Relaxed structures: Fm-3m Au(111) on Cmc21 MoP2(010)

13 cells of Au(111) on 6 of MoP2(010), with [13-4] along [001]; the film is strained by +4.3% and −4.8% in the plane and +0.4% along its normal. The learned potential PET-MAD placed the film on the substrate, for up to three pairs of terminations. DFT then relaxed up to 6 Å on each side of the interface, with the rest of the substrate held and the rest of the film rigid, and the same atoms of each slab alone.

The interface (Au65Mo36P72), relaxed in r2SCAN+rVV10:
173
Lattice="0 9.9801 0 -9.467 -4.9901 0 0 0 40.32" pbc="T T F"
P -7.896 -1.401 6.544
P -4.74 -1.401 6.544
P -7.896 3.589 6.544
P -4.74 3.589 6.544
P -1.584 3.589 6.544
P -1.584 8.579 6.544
P -7.892 -3.085 7.946
Mo -6.314 -0.018 7.896
Mo -3.158 -0.018 7.896
P -7.892 1.905 7.946
P -4.737 1.905 7.946
P -1.581 1.905 7.946
Mo -6.314 4.972 7.896
Mo -3.158 4.972 7.896
Mo -0.003 4.972 7.896
P -4.737 6.895 7.946
P -1.581 6.895 7.946
Mo -0.003 9.962 7.896
P -7.893 -0.591 9.629
P -4.737 -0.591 9.629
P -1.581 -0.591 9.629
P -7.893 4.399 9.629
P -4.737 4.399 9.629
P -1.581 4.399 9.629
Mo -6.316 -2.501 9.86
Mo -6.316 2.489 9.86
Mo -3.16 2.489 9.86
Mo -0.005 2.489 9.86
Mo -3.16 7.479 9.86
Mo -0.005 7.479 9.86
P -7.896 -3.982 11.065
P -7.896 1.008 11.065
P -4.74 1.008 11.065
P -1.584 1.008 11.065
P -4.74 5.998 11.065
P -1.584 5.998 11.065
P -6.311 -1.514 12.158
P -3.156 -1.514 12.158
P -6.311 3.476 12.158
P -3.156 3.476 12.158
P 0 3.476 12.158
P 0 8.466 12.158
Mo -7.889 0 13.356
Mo -4.734 0 13.356
Mo -1.578 0 13.356
Mo -7.889 4.99 13.356
Mo -4.734 4.99 13.356
Mo -1.578 4.99 13.356
P -6.311 -3.087 13.626
P -6.311 1.903 13.626
P -3.156 1.903 13.626
P 0 1.903 13.626
P -3.156 6.893 13.626
P 0 6.893 13.626
P -6.311 -0.592 15.175
P -3.156 -0.592 15.175
P -6.311 4.398 15.175
P -3.156 4.398 15.175
P 0 4.398 15.175
P 0 9.388 15.175
Mo -7.889 -2.495 15.445
Mo -4.734 -2.495 15.445
Mo -7.889 2.495 15.445
Mo -4.734 2.495 15.445
Mo -1.578 2.495 15.445
Mo -1.578 7.485 15.445
P -6.311 0.981 16.644
P -3.156 0.981 16.644
P 0 0.981 16.644
P -6.311 5.971 16.644
P -3.156 5.971 16.644
P 0 5.971 16.644
P -7.884 -1.503 17.739
P -4.726 -1.493 17.732
P -7.888 3.497 17.732
P -4.729 3.496 17.734
P -1.575 3.489 17.74
P -1.572 8.489 17.732
Mo -9.464 -4.982 18.954
Mo -9.46 -0.02 18.966
Mo -6.306 -0.007 18.957
Mo -3.152 0.008 18.96
Mo -6.306 4.989 18.954
Mo -3.147 4.979 18.965
P -7.888 -3.083 19.202
P -7.889 1.908 19.181
P -4.736 1.915 19.194
P -1.571 1.915 19.211
P -4.723 6.892 19.178
P -1.564 6.892 19.174
P -7.871 -0.637 20.782
P -4.725 -0.619 20.762
P -1.563 -0.612 20.778
P -1.561 4.338 20.806
P -7.892 4.388 20.78
P -4.745 4.373 20.78
Mo -3.143 7.479 20.942
Mo -9.447 -2.545 21.015
Mo -6.286 -2.516 20.973
Mo -6.32 2.47 20.962
Mo -3.172 2.484 20.994
Mo 0 7.495 20.952
P -7.951 1.034 22.144
P -4.808 1.029 22.146
P -4.658 6.054 22.127
P -1.552 6.054 22.091
P -7.766 -3.981 22.21
P -1.64 1.025 22.157
Au -4.933 2.914 23.862
Au -2.229 3.42 23.947
Au -0.38 8.607 23.857
Au -6.283 -2.361 24.04
Au -3.283 8.078 24.006
Au -9.279 -3.045 24.051
Au -8.387 -0.501 24.114
Au -5.279 0.144 24.295
Au -7.572 2.122 24.271
Au -7.215 4.852 24.269
Au -2.349 0.627 24.36
Au -4.291 5.486 24.367
Au -1.309 5.996 24.392
Au -7.938 -2.252 26.509
Au -5 -1.503 26.566
Au -7.125 0.423 26.601
Au -4.195 1.196 26.62
Au -1.344 1.982 26.589
Au -9.361 2.329 26.551
Au -6.423 3.14 26.578
Au -3.55 3.857 26.553
Au -0.603 4.624 26.649
Au -8.727 5.032 26.606
Au -2.879 6.549 26.638
Au -2.058 -0.803 26.656
Au -5.826 5.836 26.654
Au -6.642 -1.227 28.977
Au -3.729 -0.46 28.977
Au -0.816 0.308 28.977
Au -8.827 0.692 28.977
Au -5.914 1.46 28.977
Au -3.001 2.227 28.977
Au -0.088 2.995 28.977
Au -8.099 3.379 28.977
Au -5.186 4.147 28.977
Au -2.273 4.914 28.977
Au -7.37 6.066 28.977
Au -4.457 6.834 28.977
Au -1.545 7.601 28.977
Au -9.057 -3.544 31.356
Au -6.144 -2.776 31.356
Au -8.329 -0.857 31.356
Au -5.416 -0.089 31.356
Au -2.503 0.679 31.356
Au -7.601 1.83 31.356
Au -4.688 2.598 31.356
Au -1.775 3.365 31.356
Au -6.872 4.517 31.356
Au -3.959 5.285 31.356
Au -1.046 6.053 31.356
Au -3.231 7.972 31.356
Au -0.318 8.739 31.356
Au -7.822 -2.412 33.794
Au -4.91 -1.644 33.794
Au -1.997 -0.877 33.794
Au -7.094 0.275 33.794
Au -4.181 1.043 33.794
Au -1.268 1.81 33.794
Au -9.279 2.194 33.794
Au -6.366 2.962 33.794
Au -3.453 3.73 33.794
Au -0.54 4.497 33.794
Au -8.551 4.881 33.794
Au -5.638 5.649 33.794
Au -2.725 6.417 33.794

The strained slab of Fm-3m Au(111) alone (Au65), relaxed in r2SCAN+rVV10:
65
Lattice="0 9.9801 0 -9.467 -4.9901 0 0 0 23.04" pbc="T T F"
Au -9.184 -3.324 6.744
Au -6.274 -2.557 6.744
Au -8.459 -0.636 6.744
Au -5.546 0.131 6.744
Au -2.631 0.897 6.745
Au -7.729 2.05 6.744
Au -4.816 2.817 6.744
Au -1.903 3.584 6.744
Au -6.999 4.736 6.743
Au -4.088 5.503 6.743
Au -1.177 6.273 6.745
Au -3.363 8.191 6.744
Au -0.445 8.959 6.745
Au -7.909 -2.224 9.16
Au -4.997 -1.456 9.16
Au -2.084 -0.689 9.159
Au -7.182 0.464 9.16
Au -4.268 1.231 9.16
Au -1.354 1.998 9.16
Au -9.366 2.383 9.16
Au -6.453 3.15 9.16
Au -3.539 3.917 9.16
Au -0.627 4.686 9.16
Au -8.636 5.069 9.16
Au -5.724 5.837 9.16
Au -2.813 6.605 9.16
Au -7.371 -3.825 11.52
Au -6.643 -1.138 11.52
Au -3.73 -0.37 11.52
Au -0.817 0.398 11.52
Au -8.828 0.781 11.52
Au -5.915 1.549 11.52
Au -3.002 2.317 11.52
Au -0.089 3.085 11.52
Au -8.099 3.468 11.52
Au -5.186 4.236 11.52
Au -2.273 5.004 11.52
Au -4.458 6.923 11.52
Au -1.545 7.691 11.52
Au -9.058 -3.454 13.899
Au -6.145 -2.687 13.899
Au -8.329 -0.767 13.899
Au -5.417 0 13.899
Au -2.503 0.768 13.899
Au -7.601 1.919 13.899
Au -4.688 2.687 13.899
Au -1.775 3.455 13.899
Au -6.873 4.606 13.899
Au -3.96 5.374 13.899
Au -1.047 6.142 13.899
Au -3.232 8.061 13.899
Au -0.319 8.829 13.899
Au -7.823 -2.323 16.338
Au -4.91 -1.555 16.338
Au -1.997 -0.787 16.338
Au -7.095 0.364 16.338
Au -4.182 1.132 16.338
Au -1.269 1.9 16.338
Au -9.28 2.284 16.338
Au -6.367 3.051 16.338
Au -3.454 3.819 16.338
Au -0.541 4.587 16.338
Au -8.551 4.971 16.338
Au -5.638 5.738 16.338
Au -2.725 6.506 16.338
